Relaxed surfaces of La2TiIr4Si3 (P-4m2)

Miller indices refer to the conventional cell with roughly a = 4.2 Å, c = 10.5 Å. A slab's termination, or an adsorbate's site, needn't be the most stable one. Unless it was free, the lattice is the bulk crystal's, which may come from another functional.

A (001) slab (4 Ir, 2 La, 3 Si and 1 Ti atoms), relaxed in r2SCAN with the first 5 atoms held:
10
Lattice="4.1522 0 0 0 4.1522 0 0 0 24.8846" pbc="T T F"
La 0 2.076 6.761
Si 2.076 0 7.878
Ir 0 0 9.147
Ir 2.076 2.076 9.147
Si 0 2.076 10.418
La 2.076 0 11.702
Ir 0 2.076 12.975
Ti 0 0 14.445
Si 2.076 2.076 14.446
Ir 2.076 0 15.677

A (001) slab (4 Ir, 2 La, 3 Si and 1 Ti atoms), relaxed in r2SCAN with the first 5 atoms held:
10
Lattice="4.1522 0 0 0 4.1522 0 0 0 24.8846" pbc="T T F"
Ir 2.076 0 6.751
Ti 0 0 7.978
Si 2.076 2.076 7.973
Ir 0 2.076 9.469
La 2.076 0 10.66
Si 0 2.076 11.953
Ir 0 0 13.279
Ir 2.076 2.076 13.296
Si 2.076 0 14.536
La 0 2.076 15.648

A (001) slab with H added as an adsorbate (1 H, 16 Ir, 8 La, 12 Si and 4 Ti atoms), relaxed in r2SCAN with the first 20 atoms held:
41
Lattice="8.3045 0 0 0 8.3045 0 0 0 24.8846" pbc="T T F"
La 0 2.076 6.761
La 4.152 2.076 6.761
La 0 6.228 6.761
La 4.152 6.228 6.761
Si 2.076 0 7.878
Si 6.228 0 7.878
Si 2.076 4.152 7.878
Si 6.228 4.152 7.878
Ir 0 0 9.147
Ir 4.152 0 9.147
Ir 2.076 2.076 9.147
Ir 6.228 2.076 9.147
Ir 0 4.152 9.147
Ir 4.152 4.152 9.147
Ir 2.076 6.228 9.147
Ir 6.228 6.228 9.147
Si 0 2.076 10.418
Si 4.152 2.076 10.418
Si 0 6.228 10.418
Si 4.152 6.228 10.418
La 6.228 -0.001 11.607
La 6.228 4.153 11.618
La 2.076 0 11.735
La 2.076 4.152 11.739
Ir 4.357 2.048 13.012
Ir 8.1 2.048 13.012
Ir 4.355 6.257 13.013
Ir 8.102 6.257 13.013
Si 2.076 2.019 14.291
Si 2.076 6.281 14.294
Ti 4.262 4.153 14.42
Ti 8.195 4.153 14.42
Ti 4.232 0.002 14.536
Ti 8.224 0.002 14.536
Si 6.228 2.055 14.666
Si 6.228 6.251 14.665
Ir 2.076 4.148 15.43
Ir 2.076 8.3 15.606
Ir 6.228 4.153 15.838
Ir 6.228 0.001 15.911
H 2.076 8.267 17.247

A (001) slab with H added as an adsorbate (1 H, 16 Ir, 8 La, 12 Si and 4 Ti atoms), relaxed in r2SCAN with the first 20 atoms held:
41
Lattice="8.3045 0 0 0 8.3045 0 0 0 24.8846" pbc="T T F"
La 0 2.076 6.761
La 4.152 2.076 6.761
La 0 6.228 6.761
La 4.152 6.228 6.761
Si 2.076 0 7.878
Si 6.228 0 7.878
Si 2.076 4.152 7.878
Si 6.228 4.152 7.878
Ir 0 0 9.147
Ir 4.152 0 9.147
Ir 2.076 2.076 9.147
Ir 6.228 2.076 9.147
Ir 0 4.152 9.147
Ir 4.152 4.152 9.147
Ir 2.076 6.228 9.147
Ir 6.228 6.228 9.147
Si 0 2.076 10.418
Si 4.152 2.076 10.418
Si 0 6.228 10.418
Si 4.152 6.228 10.418
La 2.076 4.19 11.658
La 6.228 4.19 11.703
La 2.076 8.267 11.658
La 6.228 8.267 11.703
Ir 4.245 2.076 12.946
Ir 8.212 2.076 12.946
Ir 4.158 6.228 13.028
Ir 8.298 6.228 13.028
Si 2.076 2.076 14.016
Si 6.228 2.076 14.485
Ti 4.165 4.199 14.486
Ti 8.292 4.199 14.486
Si 2.076 6.228 14.453
Si 6.228 6.228 14.47
Ti 4.165 8.258 14.486
Ti 8.292 8.258 14.486
Ir 6.228 0.015 15.74
Ir 2.076 0.444 15.656
Ir 2.076 3.709 15.656
Ir 6.228 4.137 15.74
H 2.076 2.076 16.559

A (001) slab with H added as an adsorbate (1 H, 16 Ir, 8 La, 12 Si and 4 Ti atoms), relaxed in r2SCAN with the first 20 atoms held:
41
Lattice="8.3045 0 0 0 8.3045 0 0 0 24.8846" pbc="T T F"
Ir 2.076 0 6.751
Ir 6.228 0 6.751
Ir 2.076 4.152 6.751
Ir 6.228 4.152 6.751
Ti 0 0 7.978
Ti 4.152 0 7.978
Si 2.076 2.076 7.973
Si 6.228 2.076 7.973
Ti 0 4.152 7.978
Ti 4.152 4.152 7.978
Si 2.076 6.228 7.973
Si 6.228 6.228 7.973
Ir 0 2.076 9.469
Ir 4.152 2.076 9.469
Ir 0 6.228 9.469
Ir 4.152 6.228 9.469
La 2.076 0 10.66
La 6.228 0 10.66
La 2.076 4.152 10.66
La 6.228 4.152 10.66
Si 0 2.075 11.961
Si 4.152 2.095 11.957
Si 0 6.229 11.961
Si 4.152 6.209 11.957
Ir 4.152 0 13.229
Ir 0 0 13.293
Ir 2.069 2.085 13.289
Ir 6.236 2.085 13.289
Ir 0 4.152 13.267
Ir 4.152 4.152 13.307
Ir 2.069 6.219 13.289
Ir 6.236 6.219 13.289
Si 2.104 0 14.501
Si 6.2 0 14.501
Si 2.044 4.152 14.553
Si 6.26 4.152 14.553
La 4.152 2.075 15.616
La 4.152 6.229 15.616
La 0 1.942 15.766
La 0 6.362 15.766
H 0 0 17.142

A (001) slab with O added as an adsorbate (16 Ir, 8 La, 1 O, 12 Si and 4 Ti atoms), relaxed in r2SCAN with the first 20 atoms held:
41
Lattice="8.3045 0 0 0 8.3045 0 0 0 24.8846" pbc="T T F"
Ir 2.076 0 6.751
Ir 6.228 0 6.751
Ir 2.076 4.152 6.751
Ir 6.228 4.152 6.751
Ti 0 0 7.978
Ti 4.152 0 7.978
Si 2.076 2.076 7.973
Si 6.228 2.076 7.973
Ti 0 4.152 7.978
Ti 4.152 4.152 7.978
Si 2.076 6.228 7.973
Si 6.228 6.228 7.973
Ir 0 2.076 9.469
Ir 4.152 2.076 9.469
Ir 0 6.228 9.469
Ir 4.152 6.228 9.469
La 2.076 0 10.66
La 6.228 0 10.66
La 2.076 4.152 10.66
La 6.228 4.152 10.66
Si 4.17 2.09 11.957
Si 8.287 2.092 11.956
Si 4.17 6.215 11.957
Si 8.287 6.212 11.956
Ir 4.177 0 13.271
Ir 8.278 0 13.262
Ir 2.076 2.103 13.286
Ir 6.229 2.071 13.329
Ir 0.005 4.152 13.308
Ir 4.148 4.152 13.306
Ir 2.076 6.202 13.286
Ir 6.229 6.233 13.329
Si 2.074 0 14.369
Si 6.23 0 14.593
Si 2.076 4.152 14.589
Si 6.23 4.152 14.579
La 0.045 2.026 15.668
La 4.114 2.036 15.665
La 0.045 6.279 15.668
La 4.114 6.269 15.665
O 2.049 0 16.057

A (001) slab with O added as an adsorbate (16 Ir, 8 La, 1 O, 12 Si and 4 Ti atoms), relaxed in r2SCAN with the first 20 atoms held:
41
Lattice="8.3045 0 0 0 8.3045 0 0 0 24.8846" pbc="T T F"
Ir 2.076 0 6.751
Ir 6.228 0 6.751
Ir 2.076 4.152 6.751
Ir 6.228 4.152 6.751
Ti 0 0 7.978
Ti 4.152 0 7.978
Si 2.076 2.076 7.973
Si 6.228 2.076 7.973
Ti 0 4.152 7.978
Ti 4.152 4.152 7.978
Si 2.076 6.228 7.973
Si 6.228 6.228 7.973
Ir 0 2.076 9.469
Ir 4.152 2.076 9.469
Ir 0 6.228 9.469
Ir 4.152 6.228 9.469
La 2.076 0 10.66
La 6.228 0 10.66
La 2.076 4.152 10.66
La 6.228 4.152 10.66
Si 0 2.077 11.97
Si 4.152 2.11 11.968
Si 0 6.227 11.97
Si 4.152 6.195 11.968
Ir 4.152 0 13.196
Ir 0 0 13.282
Ir 2.062 2.088 13.289
Ir 6.242 2.088 13.289
Ir 0 4.152 13.267
Ir 4.152 4.152 13.313
Ir 2.062 6.217 13.289
Ir 6.242 6.217 13.289
Si 2.113 0 14.469
Si 6.191 0 14.469
Si 2.04 4.152 14.555
Si 6.264 4.152 14.555
La 4.152 2.067 15.602
La 4.152 6.238 15.602
La 0 1.83 15.983
La 0 6.474 15.983
O 0 0 17.116

A (001) slab with C added as an adsorbate (1 C, 8 Ir, 4 La, 6 Si and 2 Ti atoms), relaxed in r2SCAN with the first 12 atoms held:
21
Lattice="4.1522 4.1522 0 -4.1522 4.1522 0 0 0 24.8846" pbc="T T F"
Ir -2.076 4.152 6.751
Ir 2.076 4.152 6.751
Ti 0 0 7.978
Si -2.076 2.076 7.973
Si 2.076 2.076 7.973
Ti 0 4.152 7.978
Ir 0 2.076 9.469
Ir 0 6.228 9.469
La -2.076 4.152 10.66
La 2.076 4.152 10.66
Si 0 2.076 11.967
Si 0 6.228 11.967
Ir 0.006 4.147 13.242
Ir 4.146 4.147 13.242
Ir 2.076 6.198 13.216
Ir -2.076 6.216 13.287
Si -2.076 4.143 14.488
Si 2.076 4.136 14.504
La -0.107 2.183 15.823
La 0.107 6.335 15.824
C -2.076 3.679 16.246

A (001) slab with C added as an adsorbate (1 C, 8 Ir, 4 La, 6 Si and 2 Ti atoms), relaxed in r2SCAN with the first 12 atoms held:
21
Lattice="4.1522 4.1522 0 -4.1522 4.1522 0 0 0 24.8846" pbc="T T F"
Ir -2.076 4.152 6.751
Ir 2.076 4.152 6.751
Ti 0 0 7.978
Si -2.076 2.076 7.973
Si 2.076 2.076 7.973
Ti 0 4.152 7.978
Ir 0 2.076 9.469
Ir 0 6.228 9.469
La -2.076 4.152 10.66
La 2.076 4.152 10.66
Si 0 2.076 11.967
Si 0 6.228 11.967
Ir 0.007 4.152 13.242
Ir 4.145 4.152 13.242
Ir 2.076 2.089 13.25
Ir 2.076 6.216 13.25
Si -2.076 4.152 14.49
Si 2.076 4.152 14.504
La 0 2.076 15.811
La 0 6.228 15.811
C -2.076 4.152 16.29

A (001) slab with O added as an adsorbate (8 Ir, 4 La, 1 O, 6 Si and 2 Ti atoms), relaxed in r2SCAN with the first 12 atoms held:
21
Lattice="4.1522 4.1522 0 -4.1522 4.1522 0 0 0 24.8846" pbc="T T F"
Ir -2.076 4.152 6.751
Ir 2.076 4.152 6.751
Ti 0 0 7.978
Si -2.076 2.076 7.973
Si 2.076 2.076 7.973
Ti 0 4.152 7.978
Ir 0 2.076 9.469
Ir 0 6.228 9.469
La -2.076 4.152 10.66
La 2.076 4.152 10.66
Si 0 2.076 11.967
Si 0 6.228 11.967
Ir 2.076 2.109 13.32
Ir 0.031 4.152 13.301
Ir 4.122 4.152 13.301
Ir 2.076 6.196 13.32
Si -2.076 4.152 14.416
Si 2.076 4.152 14.652
La 0 2.076 15.686
La 0 6.228 15.686
O -2.076 4.152 16.098

A (001) slab with O added as an adsorbate (8 Ir, 4 La, 1 O, 6 Si and 2 Ti atoms), relaxed in r2SCAN with the first 12 atoms held:
21
Lattice="4.1522 4.1522 0 -4.1522 4.1522 0 0 0 24.8846" pbc="T T F"
Ir -2.076 4.152 6.751
Ir 2.076 4.152 6.751
Ti 0 0 7.978
Si -2.076 2.076 7.973
Si 2.076 2.076 7.973
Ti 0 4.152 7.978
Ir 0 2.076 9.469
Ir 0 6.228 9.469
La -2.076 4.152 10.66
La 2.076 4.152 10.66
Si 0 2.076 11.967
Si 0 6.228 11.967
Ir 4.123 4.15 13.305
Ir 0.03 4.15 13.305
Ir 2.076 6.187 13.286
Ir 2.076 2.102 13.353
Si -2.076 4.151 14.415
Si 2.076 4.151 14.653
La -0.078 2.138 15.692
La 0.078 6.29 15.692
O -2.075 3.899 16.09

A (001) slab (8 Ir, 4 La, 6 Si and 2 Ti atoms), relaxed in r2SCAN with the first 6 atoms held:
20
Lattice="5.8721 0 0 0 5.8721 0 0 0 26.0755" pbc="T T F"
Si 1.468 1.468 11.668
Si 4.404 4.404 11.668
La 4.404 1.468 12.975
La 1.468 4.404 12.975
Ir 1.468 1.468 14.166
Ir 4.404 4.404 14.166
La 4.404 4.404 8.11
Si 4.404 1.468 9.161
Si 1.468 4.404 9.161
Ir 0.011 0.011 10.392
Ir 2.922 0.014 10.372
Ir 0.014 2.922 10.372
Ir 2.925 2.925 10.392
Si 2.931 0.005 15.642
Si 0.005 2.931 15.642
Ti 3.004 3.004 15.638
Ti 5.804 5.804 15.638
Ir 4.404 1.468 16.936
Ir 1.468 4.404 16.936
La 1.468 1.468 18.043

A (112) slab (16 Ir, 8 La, 12 Si and 4 Ti atoms), relaxed in r2SCAN:
40
Lattice="5.8721 0 0 0 11.9742 0 0 0 24.6289" pbc="T T F"
Si 1.486 4.99 7.932
Ir 1.543 11.151 8.211
La 4.408 0.463 8.326
La 4.444 6.04 8.343
Ti 0.119 9.194 8.498
Si 2.904 9.167 8.512
Ir 0.023 3.268 8.632
Ir 2.882 3.255 8.655
Ir 1.496 7.203 8.937
Si 1.428 1.429 9.144
Ir 4.409 9.707 10.34
Si 4.389 3.559 10.417
Si 0.001 7.678 10.976
Ti 2.924 7.664 11.006
Ir 2.915 1.659 11.05
Ir 5.844 1.677 11.068
La 1.449 4.664 11.068
La 1.414 10.734 11.063
Ir 4.393 5.738 11.618
Si 4.383 11.823 11.653
Si 1.447 2.046 12.976
Ir 1.457 8.131 13.011
Ir 2.908 0.219 13.561
Ir 5.851 0.237 13.579
La 4.35 3.135 13.566
Ti 5.86 6.206 13.623
La 4.385 9.205 13.561
Si 2.937 6.192 13.653
Si 1.453 10.311 14.212
Ir 1.472 4.162 14.289
Si 4.364 0.466 15.485
Ir 4.432 6.666 15.692
Ir 2.959 10.601 15.997
Ir 5.818 10.615 15.974
Ti 3.055 4.676 16.131
Si 5.84 4.702 16.117
La 1.472 1.432 16.303
La 1.508 7.83 16.286
Ir 4.479 2.718 16.418
Si 4.422 8.88 16.697

A (103) slab (16 Ir, 8 La, 12 Si and 4 Ti atoms), relaxed in r2SCAN with the first 20 atoms held:
40
Lattice="4.1522 0 0 0 16.2502 0 0 0 24.9726" pbc="T T F"
Ir 0 0.168 10.486
Si 2.076 8.293 10.486
Ir 2.076 5.771 10.709
Si 0 14.011 10.846
La 0 3.414 11.129
La 2.076 11.58 11.177
Si 2.076 0.984 11.46
Ir 0 9.224 11.598
Ti 0 6.701 11.82
Ir 2.076 14.827 11.82
Si 2.076 5.11 13.153
Ir 0 13.235 13.153
Ir 2.076 2.588 13.375
Si 0 10.828 13.512
La 0 0.231 13.795
La 2.076 8.397 13.844
Si 2.076 14.051 14.127
Ir 0 6.041 14.264
Ti 0 3.519 14.486
Ir 2.076 11.644 14.486
Ir 0 3.352 8.143
Si 2.076 11.485 8.07
Si 0 0.971 8.225
Ir 2.076 9.035 8.173
La 0 6.6 8.358
La 2.076 14.706 8.456
Si 2.076 4.169 8.831
Ir 0 12.445 8.908
Ir 2.076 1.686 9.167
Ti 0 9.895 9.151
Ir 0 10.115 15.794
Si 2.076 1.952 15.859
Ir 2.076 15.696 16.02
Si 0 7.664 16.164
La 2.076 5.261 16.524
La 0 13.258 16.499
Si 2.076 10.832 16.74
Ir 0 2.839 16.799
Ir 2.076 8.469 16.853
Ti 0 0.432 17.078

A (100) slab (12 Ir, 6 La, 9 Si and 3 Ti atoms), relaxed in r2SCAN with the first 10 atoms held:
30
Lattice="4.1522 0 0 0 10.4355 0 0 0 26.0206" pbc="T T F"
Ti 0 0 11.972
La 2.076 2.64 11.972
Ir 0 5.218 11.972
Si 2.076 6.488 11.972
Ir 2.076 8.986 11.972
Si 2.076 0 14.048
Ir 0 1.45 14.048
Si 0 3.947 14.048
Ir 2.076 5.218 14.048
La 0 7.795 14.048
Si 2.076 6.332 7.582
La 2.076 3.1 7.703
Ti 0 10.301 7.906
Ir 0 5.289 8
Ir 2.076 8.869 7.997
Ir 0 1.432 9.758
La 0 7.723 9.826
Si 2.076 0.033 9.856
Si 0 3.933 9.937
Ir 2.076 5.171 9.954
Ir 0 5.276 16.056
Si 2.076 6.518 16.096
Ti 0 0.025 16.195
La 2.076 2.721 16.151
Ir 2.076 8.99 16.324
Ir 2.076 5.128 18.004
Si 2.076 0.193 18.092
Ir 0 1.431 18.2
Si 0 4.034 18.282
La 0 7.401 18.305

A (104) slab (20 Ir, 10 La, 15 Si and 5 Ti atoms), relaxed in r2SCAN with the first 16 atoms held:
50
Lattice="4.1522 0 0 0 19.6152 0 0 0 26.808" pbc="T T F"
Ir 0 4.565 11.379
Ir 2.076 17.364 12.238
Si 2.076 12.52 12.332
La 0 14.973 12.334
Si 2.076 0.278 12.361
Ir 2.076 10.086 12.361
La 2.076 3.441 13.492
Si 0 5.894 13.494
Ir 0 8.328 13.465
Ti 0 18.135 13.465
Ir 0 1.049 13.588
Ir 2.076 13.848 14.447
Si 2.076 9.004 14.541
La 0 11.457 14.543
Ir 2.076 6.57 14.57
Si 2.076 16.377 14.57
Ir 2.076 4.774 8.019
Si 2.076 7.171 8.26
Ti 0 5.457 9.05
La 2.076 10.36 9.022
Ir 0 8.015 9.19
Si 0 12.896 9.166
Ir 0 15.28 9.382
La 0 18.507 10.03
Ir 2.076 1.315 10.129
Si 2.076 3.766 10.164
Ir 2.076 13.493 10.168
Si 2.076 16.016 10.162
Ti 0 2.035 11.201
Si 0 9.374 11.255
Ir 0 11.785 11.306
La 2.076 6.956 11.402
Ti 0 14.649 15.642
Si 0 2.4 15.677
Ir 0 4.843 15.671
La 2.076 19.499 15.745
Ir 0 17.106 15.829
Ir 2.076 10.409 16.626
Ir 2.076 3.112 16.74
Si 2.076 5.505 16.744
La 0 7.964 16.729
Si 2.076 12.91 16.813
Ti 0 11.252 17.816
Ir 0 1.4 17.871
Ir 0 13.656 17.868
La 2.076 16.058 17.957
Si 0 18.467 17.951
Ir 2.076 19.233 18.666
La 0 4.256 18.796
Si 2.076 1.98 18.899
